Relaxed structures: Cr3MnGa2

In Cr3MnGa2, every Ga atom was replaced by Al, In or Sn. Each began in the structure of Cr3MnGa2, and the atoms and the lattice relaxed within its symmetry.

Cr3MnGa2 (P4mm), relaxed in vdW-DF2 (VASP):
{"group": "P4mm", "cell": {"a": 2.997, "c": 8.739}, "sites": [["Cr", "1a", 0, 0, 0.3655], ["Cr", "1a", 0, 0, 0.9984], ["Cr", "1b", 0.5, 0.5, 0.499], ["Ga", "1a", 0, 0, 0.6819], ["Ga", "1b", 0.5, 0.5, 0.1817], ["Mn", "1b", 0.5, 0.5, 0.8615]]}

Cr3MnGa2 (P4mm), relaxed in LDA (VASP):
{"group": "P4mm", "cell": {"a": 2.873, "c": 8.385}, "sites": [["Cr", "1a", 0, 0, 0.3655], ["Cr", "1a", 0, 0, 0.9993], ["Cr", "1b", 0.5, 0.5, 0.4991], ["Ga", "1a", 0, 0, 0.6824], ["Ga", "1b", 0.5, 0.5, 0.1815], ["Mn", "1b", 0.5, 0.5, 0.8601]]}

Cr3MnGa2 (P4mm), relaxed in rSCAN (VASP):
{"group": "P4mm", "cell": {"a": 2.902, "c": 8.527}, "sites": [["Cr", "1a", 0, 0, 0.3656], ["Cr", "1a", 0, 0, 0.9984], ["Cr", "1b", 0.5, 0.5, 0.4983], ["Ga", "1a", 0, 0, 0.6817], ["Ga", "1b", 0.5, 0.5, 0.1813], ["Mn", "1b", 0.5, 0.5, 0.8626]]}

Cr3MnGa2 (P4mm), relaxed in HSE03 (our DFT code):
{"group": "P4mm", "cell": {"a": 2.894, "c": 8.578}, "sites": [["Cr", "1a", 0, 0, 0.3669], ["Cr", "1a", 0, 0, 0.9947], ["Cr", "1b", 0.5, 0.5, 0.4981], ["Ga", "1a", 0, 0, 0.6821], ["Ga", "1b", 0.5, 0.5, 0.1816], ["Mn", "1b", 0.5, 0.5, 0.8645]]}

Cr3MnGa2 (P4mm), relaxed in HSE06 (our DFT code):
{"group": "P4mm", "cell": {"a": 2.893, "c": 8.567}, "sites": [["Cr", "1a", 0, 0, 0.367], ["Cr", "1a", 0, 0, 0.9946], ["Cr", "1b", 0.5, 0.5, 0.4981], ["Ga", "1a", 0, 0, 0.6821], ["Ga", "1b", 0.5, 0.5, 0.1815], ["Mn", "1b", 0.5, 0.5, 0.8646]]}

Cr3MnAl2 (P4mm), relaxed in r2SCAN (our DFT code):
{"group": "P4mm", "cell": {"a": 2.887, "c": 8.686}, "sites": [["Al", "1a", 0, 0, 0.6835], ["Al", "1b", 0.5, 0.5, 0.1811], ["Cr", "1a", 0, 0, 0.367], ["Cr", "1a", 0, 0, 0.9971], ["Cr", "1b", 0.5, 0.5, 0.4978], ["Mn", "1b", 0.5, 0.5, 0.8614]]}

Cr3MnAl2 (P4mm), relaxed in PBEsol (our DFT code):
{"group": "P4mm", "cell": {"a": 2.88, "c": 8.636}, "sites": [["Al", "1a", 0, 0, 0.6835], ["Al", "1b", 0.5, 0.5, 0.1809], ["Cr", "1a", 0, 0, 0.3671], ["Cr", "1a", 0, 0, 0.998], ["Cr", "1b", 0.5, 0.5, 0.4977], ["Mn", "1b", 0.5, 0.5, 0.8608]]}

Cr3MnAl2 (P4mm), relaxed in LDA (VASP):
{"group": "P4mm", "cell": {"a": 2.85, "c": 8.59}, "sites": [["Al", "1a", 0, 0, 0.6836], ["Al", "1b", 0.5, 0.5, 0.1808], ["Cr", "1a", 0, 0, 0.3678], ["Cr", "1a", 0, 0, 0.9976], ["Cr", "1b", 0.5, 0.5, 0.497], ["Mn", "1b", 0.5, 0.5, 0.861]]}

Cr3MnAl2 (P4mm), relaxed in rSCAN (VASP):
{"group": "P4mm", "cell": {"a": 2.877, "c": 8.688}, "sites": [["Al", "1a", 0, 0, 0.6835], ["Al", "1b", 0.5, 0.5, 0.1808], ["Cr", "1a", 0, 0, 0.3675], ["Cr", "1a", 0, 0, 0.9972], ["Cr", "1b", 0.5, 0.5, 0.4969], ["Mn", "1b", 0.5, 0.5, 0.8619]]}

Cr3MnAl2 (P4mm), relaxed in HSE06 (our DFT code):
{"group": "P4mm", "cell": {"a": 2.867, "c": 8.698}, "sites": [["Al", "1a", 0, 0, 0.6831], ["Al", "1b", 0.5, 0.5, 0.1817], ["Cr", "1a", 0, 0, 0.3681], ["Cr", "1a", 0, 0, 0.9946], ["Cr", "1b", 0.5, 0.5, 0.4971], ["Mn", "1b", 0.5, 0.5, 0.8634]]}

Cr3MnIn2 (P4mm), spin-polarized, relaxed in PBEsol (our DFT code) (doubtful):
{"group": "P4mm", "cell": {"a": 3.012, "c": 9.664}, "sites": [["Cr", "1a", 0, 0, 0.3751], ["Cr", "1a", 0, 0, 0.9921], ["Cr", "1b", 0.5, 0.5, 0.4843], ["In", "1a", 0, 0, 0.682], ["In", "1b", 0.5, 0.5, 0.1817], ["Mn", "1b", 0.5, 0.5, 0.8727]]}

Cr3MnSn2 (P4mm), relaxed in vdW-DF2 (VASP):
{"group": "P4mm", "cell": {"a": 3.153, "c": 9.262}, "sites": [["Cr", "1a", 0, 0, 0.3691], ["Cr", "1a", 0, 0, 0.9958], ["Cr", "1b", 0.5, 0.5, 0.4963], ["Mn", "1b", 0.5, 0.5, 0.8632], ["Sn", "1a", 0, 0, 0.6827], ["Sn", "1b", 0.5, 0.5, 0.1808]]}

Cr3MnSn2 (P4mm), relaxed in LDA (VASP):
{"group": "P4mm", "cell": {"a": 3.01, "c": 8.935}, "sites": [["Cr", "1a", 0, 0, 0.3685], ["Cr", "1a", 0, 0, 0.9968], ["Cr", "1b", 0.5, 0.5, 0.4974], ["Mn", "1b", 0.5, 0.5, 0.8612], ["Sn", "1a", 0, 0, 0.6831], ["Sn", "1b", 0.5, 0.5, 0.1809]]}

Cr3MnSn2 (P4mm), relaxed in rSCAN (VASP):
{"group": "P4mm", "cell": {"a": 3.058, "c": 8.957}, "sites": [["Cr", "1a", 0, 0, 0.3691], ["Cr", "1a", 0, 0, 0.9959], ["Cr", "1b", 0.5, 0.5, 0.4971], ["Mn", "1b", 0.5, 0.5, 0.8619], ["Sn", "1a", 0, 0, 0.683], ["Sn", "1b", 0.5, 0.5, 0.1809]]}

Cr3MnSn2 (P4mm), relaxed in HSE03 (our DFT code):
{"group": "P4mm", "cell": {"a": 3.054, "c": 8.913}, "sites": [["Cr", "1a", 0, 0, 0.3698], ["Cr", "1a", 0, 0, 0.9941], ["Cr", "1b", 0.5, 0.5, 0.4964], ["Mn", "1b", 0.5, 0.5, 0.8642], ["Sn", "1a", 0, 0, 0.6833], ["Sn", "1b", 0.5, 0.5, 0.1801]]}

Cr3MnSn2 (P4mm), relaxed in HSE06 (our DFT code):
{"group": "P4mm", "cell": {"a": 3.05, "c": 8.905}, "sites": [["Cr", "1a", 0, 0, 0.37], ["Cr", "1a", 0, 0, 0.9943], ["Cr", "1b", 0.5, 0.5, 0.4963], ["Mn", "1b", 0.5, 0.5, 0.8639], ["Sn", "1a", 0, 0, 0.6836], ["Sn", "1b", 0.5, 0.5, 0.1799]]}

Cr3MnAl2 (P4mm), held on the lattice of Cr3MnGa2, relaxed in r2SCAN (our DFT code):
{"group": "P4mm", "cell": {"a": 2.912, "c": 8.507}, "sites": [["Al", "1a", 0, 0, 0.6833], ["Al", "1b", 0.5, 0.5, 0.181], ["Cr", "1a", 0, 0, 0.3661], ["Cr", "1a", 0, 0, 0.998], ["Cr", "1b", 0.5, 0.5, 0.4984], ["Mn", "1b", 0.5, 0.5, 0.8611]]}

Cr3MnAl2 (P4mm), held on the lattice of Cr3MnGa2, relaxed in PBEsol (our DFT code):
{"group": "P4mm", "cell": {"a": 2.904, "c": 8.443}, "sites": [["Al", "1a", 0, 0, 0.6833], ["Al", "1b", 0.5, 0.5, 0.1808], ["Cr", "1a", 0, 0, 0.366], ["Cr", "1a", 0, 0, 0.999], ["Cr", "1b", 0.5, 0.5, 0.4984], ["Mn", "1b", 0.5, 0.5, 0.8603]]}

Cr3MnAl2 (P4mm), held on the lattice of Cr3MnGa2, relaxed in LDA (VASP):
{"group": "P4mm", "cell": {"a": 2.873, "c": 8.384}, "sites": [["Al", "1a", 0, 0, 0.6835], ["Al", "1b", 0.5, 0.5, 0.1806], ["Cr", "1a", 0, 0, 0.3667], ["Cr", "1a", 0, 0, 0.9987], ["Cr", "1b", 0.5, 0.5, 0.4978], ["Mn", "1b", 0.5, 0.5, 0.8606]]}

Cr3MnAl2 (P4mm), held on the lattice of Cr3MnGa2, relaxed in rSCAN (VASP):
{"group": "P4mm", "cell": {"a": 2.902, "c": 8.525}, "sites": [["Al", "1a", 0, 0, 0.6833], ["Al", "1b", 0.5, 0.5, 0.1807], ["Cr", "1a", 0, 0, 0.3665], ["Cr", "1a", 0, 0, 0.9981], ["Cr", "1b", 0.5, 0.5, 0.4973], ["Mn", "1b", 0.5, 0.5, 0.862]]}

Cr3MnAl2 (P4mm), held on the lattice of Cr3MnGa2, relaxed in HSE06 (our DFT code):
{"group": "P4mm", "cell": {"a": 2.893, "c": 8.568}, "sites": [["Al", "1a", 0, 0, 0.6832], ["Al", "1b", 0.5, 0.5, 0.1814], ["Cr", "1a", 0, 0, 0.3677], ["Cr", "1a", 0, 0, 0.9951], ["Cr", "1b", 0.5, 0.5, 0.4971], ["Mn", "1b", 0.5, 0.5, 0.8634]]}
